Relaxed structures: KGaOTe

Superlattices of KGaOTe and KGaOS were built with (001) interfaces. Each has n planes of Te and then n of S, and n was varied. Indices refer to the conventional cell of the ordered crystal (Pmm2). Each stands free: its atoms and lattice relaxed, so the two kinds of layer share one in-plane lattice. The two pure crystals are given unstrained, in the same structure.

KGaOTe (Pmm2), relaxed in PBEsol+D3(BJ) (GPAW):
{"group": "Pmm2", "cell": {"a": 3.169, "b": 4.87, "c": 6.285}, "sites": [["Ga", "1a", 0, 0, 0.9623], ["K", "1d", 0.5, 0.5, 0.6323], ["O", "1c", 0.5, 0, 0.7846], ["Te", "1b", 0, 0.5, 0.1507]]}

K2Ga2O2TeS (Pmm2), 1 + 1 superlattice, unstable to distortion according to a learned potential, relaxed in PBEsol (VASP):
{"group": "Pmm2", "cell": {"a": 3.303, "b": 3.995, "c": 13.788}, "sites": [["Ga", "1a", 0, 0, 0.4613], ["Ga", "1a", 0, 0, 0.9981], ["K", "1d", 0.5, 0.5, 0.2672], ["K", "1d", 0.5, 0.5, 0.8125], ["O", "1c", 0.5, 0, 0.3918], ["O", "1c", 0.5, 0, 0.9254], ["S", "1b", 0, 0.5, 0.0836], ["Te", "1b", 0, 0.5, 0.59]]}

K2Ga2O2TeS (Pmm2), 1 + 1 superlattice, unstable to distortion according to a learned potential, relaxed in PBEsol+D3(BJ) (GPAW):
{"group": "Pmm2", "cell": {"a": 3.292, "b": 3.928, "c": 13.725}, "sites": [["Ga", "1a", 0, 0, 0.4634], ["Ga", "1a", 0, 0, 0.9979], ["K", "1d", 0.5, 0.5, 0.2682], ["K", "1d", 0.5, 0.5, 0.8095], ["O", "1c", 0.5, 0, 0.3896], ["O", "1c", 0.5, 0, 0.9217], ["S", "1b", 0, 0.5, 0.0868], ["Te", "1b", 0, 0.5, 0.5927]]}

K2Ga2O2TeS (Pmm2), 2 + 2 superlattice, unstable to distortion according to a learned potential, relaxed in r2SCAN (VASP):
{"group": "Pmm2", "cell": {"a": 3.349, "b": 3.995, "c": 27.546}, "sites": [["Ga", "1a", 0, 0, 0.0082], ["Ga", "1a", 0, 0, 0.2393], ["Ga", "1a", 0, 0, 0.4716], ["Ga", "1a", 0, 0, 0.7403], ["K", "1d", 0.5, 0.5, 0.1443], ["K", "1d", 0.5, 0.5, 0.3743], ["K", "1d", 0.5, 0.5, 0.6456], ["K", "1d", 0.5, 0.5, 0.915], ["O", "1c", 0.5, 0, 0.2043], ["O", "1c", 0.5, 0, 0.4375], ["O", "1c", 0.5, 0, 0.7059], ["O", "1c", 0.5, 0, 0.9725], ["S", "1b", 0, 0.5, 0.0508], ["S", "1b", 0, 0.5, 0.2823], ["Te", "1b", 0, 0.5, 0.5345], ["Te", "1b", 0, 0.5, 0.8035]]}

K2Ga2O2TeS (Pmm2), 2 + 2 superlattice, unstable to distortion according to a learned potential, relaxed in PBEsol (VASP):
{"group": "Pmm2", "cell": {"a": 3.318, "b": 3.977, "c": 27.575}, "sites": [["Ga", "1a", 0, 0, 0.0088], ["Ga", "1a", 0, 0, 0.239], ["Ga", "1a", 0, 0, 0.4709], ["Ga", "1a", 0, 0, 0.7406], ["K", "1d", 0.5, 0.5, 0.144], ["K", "1d", 0.5, 0.5, 0.3734], ["K", "1d", 0.5, 0.5, 0.6459], ["K", "1d", 0.5, 0.5, 0.9159], ["O", "1c", 0.5, 0, 0.2034], ["O", "1c", 0.5, 0, 0.4364], ["O", "1c", 0.5, 0, 0.7057], ["O", "1c", 0.5, 0, 0.9724], ["S", "1b", 0, 0.5, 0.0516], ["S", "1b", 0, 0.5, 0.2824], ["Te", "1b", 0, 0.5, 0.5348], ["Te", "1b", 0, 0.5, 0.8047]]}

K2Ga2O2TeS (Pmm2), 3 + 3 superlattice, unstable to distortion according to a learned potential, relaxed in r2SCAN (VASP):
{"group": "Pmm2", "cell": {"a": 3.351, "b": 3.991, "c": 41.316}, "sites": [["Ga", "1a", 0, 0, 0.0117], ["Ga", "1a", 0, 0, 0.1656], ["Ga", "1a", 0, 0, 0.3197], ["Ga", "1a", 0, 0, 0.4749], ["Ga", "1a", 0, 0, 0.654], ["Ga", "1a", 0, 0, 0.8334], ["K", "1d", 0.5, 0.5, 0.1025], ["K", "1d", 0.5, 0.5, 0.2561], ["K", "1d", 0.5, 0.5, 0.4098], ["K", "1d", 0.5, 0.5, 0.5908], ["K", "1d", 0.5, 0.5, 0.7702], ["K", "1d", 0.5, 0.5, 0.9496], ["O", "1c", 0.5, 0, 0.1423], ["O", "1c", 0.5, 0, 0.2965], ["O", "1c", 0.5, 0, 0.4522], ["O", "1c", 0.5, 0, 0.631], ["O", "1c", 0.5, 0, 0.8104], ["O", "1c", 0.5, 0, 0.9879], ["S", "1b", 0, 0.5, 0.0401], ["S", "1b", 0, 0.5, 0.1943], ["S", "1b", 0, 0.5, 0.3485], ["Te", "1b", 0, 0.5, 0.5168], ["Te", "1b", 0, 0.5, 0.6961], ["Te", "1b", 0, 0.5, 0.8755]]}

K2Ga2O2TeS (Pmm2), 3 + 3 superlattice, unstable to distortion according to a learned potential, relaxed in PBEsol (VASP):
{"group": "Pmm2", "cell": {"a": 3.318, "b": 3.97, "c": 41.41}, "sites": [["Ga", "1a", 0, 0, 0.0123], ["Ga", "1a", 0, 0, 0.1658], ["Ga", "1a", 0, 0, 0.3195], ["Ga", "1a", 0, 0, 0.4741], ["Ga", "1a", 0, 0, 0.6538], ["Ga", "1a", 0, 0, 0.8336], ["K", "1d", 0.5, 0.5, 0.1026], ["K", "1d", 0.5, 0.5, 0.2559], ["K", "1d", 0.5, 0.5, 0.409], ["K", "1d", 0.5, 0.5, 0.5906], ["K", "1d", 0.5, 0.5, 0.7705], ["K", "1d", 0.5, 0.5, 0.9504], ["O", "1c", 0.5, 0, 0.1421], ["O", "1c", 0.5, 0, 0.2958], ["O", "1c", 0.5, 0, 0.4511], ["O", "1c", 0.5, 0, 0.6304], ["O", "1c", 0.5, 0, 0.8104], ["O", "1c", 0.5, 0, 0.9882], ["S", "1b", 0, 0.5, 0.041], ["S", "1b", 0, 0.5, 0.1947], ["S", "1b", 0, 0.5, 0.3485], ["Te", "1b", 0, 0.5, 0.5166], ["Te", "1b", 0, 0.5, 0.6965], ["Te", "1b", 0, 0.5, 0.8764]]}

KGaOS (Pmm2), unstable to distortion according to a learned potential, relaxed in PBEsol+D3(BJ) (GPAW):
{"group": "Pmm2", "cell": {"a": 3.281, "b": 3.714, "c": 6.556}, "sites": [["Ga", "1a", 0, 0, 0.9773], ["K", "1d", 0.5, 0.5, 0.5568], ["O", "1c", 0.5, 0, 0.8174], ["S", "1b", 0, 0.5, 0.1785]]}
